Relaxed structures: In0.4375Ga0.5625As/In0.4375Ga0.5625P on In0.375Al0.625As(001)

Each layer is strained to the substrate's lattice, and an alloy is one quasirandom cell.

Bulk In0.4375Ga0.5625P, strained in its (001) plane (9 Ga, 7 In and 16 P atoms), relaxed in r2SCAN+rVV10:
32
Lattice="8.235 0 0 0 8.235 0 0 0 10.8691" pbc="T T T"
Ga 4.154 4.149 0.744
In 8.198 4.155 0.727
In 8.202 8.195 0.728
Ga 4.157 8.196 0.754
P 2.165 4.228 2.038
P 6.067 4.117 2.148
P 2.155 8.124 2.065
P 6.085 8.234 2.174
In 2.109 2.075 3.422
Ga 6.121 2.076 3.439
Ga 2.114 6.159 3.409
Ga 6.125 6.159 3.425
P 0.001 6.086 4.621
P 8.124 2.157 4.727
P 4.119 6.175 4.755
P 4.225 2.056 4.862
Ga 8.194 4.158 6.038
Ga 4.146 4.15 6.065
Ga 4.153 8.198 6.075
In 8.199 8.204 6.06
P 2.062 4.118 7.272
P 2.169 0.002 7.357
P 6.159 4.229 7.388
P 6.064 8.129 7.472
In 2.122 2.081 8.805
In 6.121 2.08 8.811
In 2.115 6.156 8.799
Ga 6.122 6.162 8.802
P 8.126 6.176 10.07
P 0.006 2.057 10.189
P 4.23 6.161 10.273
P 4.121 2.066 10.392

A superlattice of the two layers (24 As, 28 Ga, 20 In and 24 P atoms), relaxed in r2SCAN:
96
Lattice="8.235 0 0 0 8.235 0 0 0 33.8789" pbc="T T T"
In 8.197 4.15 0.712
In 8.199 8.199 0.726
Ga 4.155 4.145 0.754
Ga 4.156 8.201 0.79
As 2.153 4.198 2.15
As 2.139 8.151 2.189
As 6.08 4.13 2.262
As 6.098 8.222 2.299
Ga 2.109 6.157 3.621
In 2.099 2.075 3.67
Ga 6.124 2.076 3.655
Ga 6.133 6.159 3.66
As 0.008 6.092 4.96
As 8.12 2.153 5.074
As 4.115 6.173 5.084
As 4.224 2.055 5.198
Ga 4.143 4.151 6.51
Ga 8.193 4.16 6.49
Ga 4.155 8.196 6.518
In 8.201 8.203 6.516
As 2.059 4.119 7.824
As 2.168 0.002 7.921
As 6.158 4.225 7.94
As 6.069 8.132 8.035
In 2.125 2.089 9.473
In 6.123 2.086 9.477
In 2.114 6.15 9.472
Ga 6.122 6.155 9.471
As 8.129 6.169 10.856
As 0.009 2.062 10.972
As 4.226 6.151 11.047
As 4.124 2.075 11.164
Ga 4.159 4.148 12.507
In 8.198 4.153 12.506
Ga 4.158 8.197 12.473
In 8.199 8.195 12.489
As 2.17 4.227 13.924
As 2.173 8.121 13.902
As 6.064 0.004 14.019
As 6.067 4.108 14.042
Ga 6.088 2.049 15.432
In 2.132 2.05 15.378
Ga 2.148 6.181 15.395
Ga 6.111 6.181 15.389
As 0.001 6.181 16.634
As 8.145 2.052 16.747
As 4.145 6.185 16.886
As 4.192 2.046 16.998
Ga 4.151 4.151 18.31
In 8.202 4.156 18.276
In 8.204 8.194 18.287
Ga 4.153 8.197 18.353
P 2.161 4.211 19.61
P 6.071 4.133 19.712
P 2.145 8.142 19.652
P 6.093 8.222 19.754
In 2.103 2.078 21.023
Ga 6.122 2.08 21.014
Ga 2.111 6.158 20.979
Ga 6.127 6.159 21.016
P 0.004 6.086 22.209
P 8.117 2.159 22.318
P 4.115 6.176 22.338
P 4.229 2.058 22.446
Ga 8.192 4.16 23.63
Ga 4.145 4.153 23.657
Ga 4.152 8.199 23.668
In 8.198 8.204 23.655
P 2.06 4.119 24.866
P 2.167 0.005 24.957
P 6.159 4.231 24.982
P 6.064 8.13 25.071
In 2.118 2.087 26.407
In 6.124 2.085 26.413
In 2.109 6.153 26.401
Ga 6.124 6.159 26.405
P 8.124 6.171 27.688
P 0.006 2.062 27.806
P 4.228 6.153 27.87
P 4.12 2.077 27.988
Ga 4.155 4.151 29.233
In 8.198 4.155 29.231
Ga 4.155 8.197 29.202
In 8.198 8.196 29.217
P 2.173 4.232 30.548
P 2.176 8.118 30.527
P 6.057 0.002 30.637
P 6.06 4.113 30.658
In 2.13 2.051 31.899
Ga 6.092 2.052 31.943
Ga 2.143 6.181 31.911
Ga 6.109 6.181 31.909
P 8.231 6.183 33.061
P 8.136 2.049 33.161
P 4.142 6.183 33.309
P 4.205 2.048 33.409
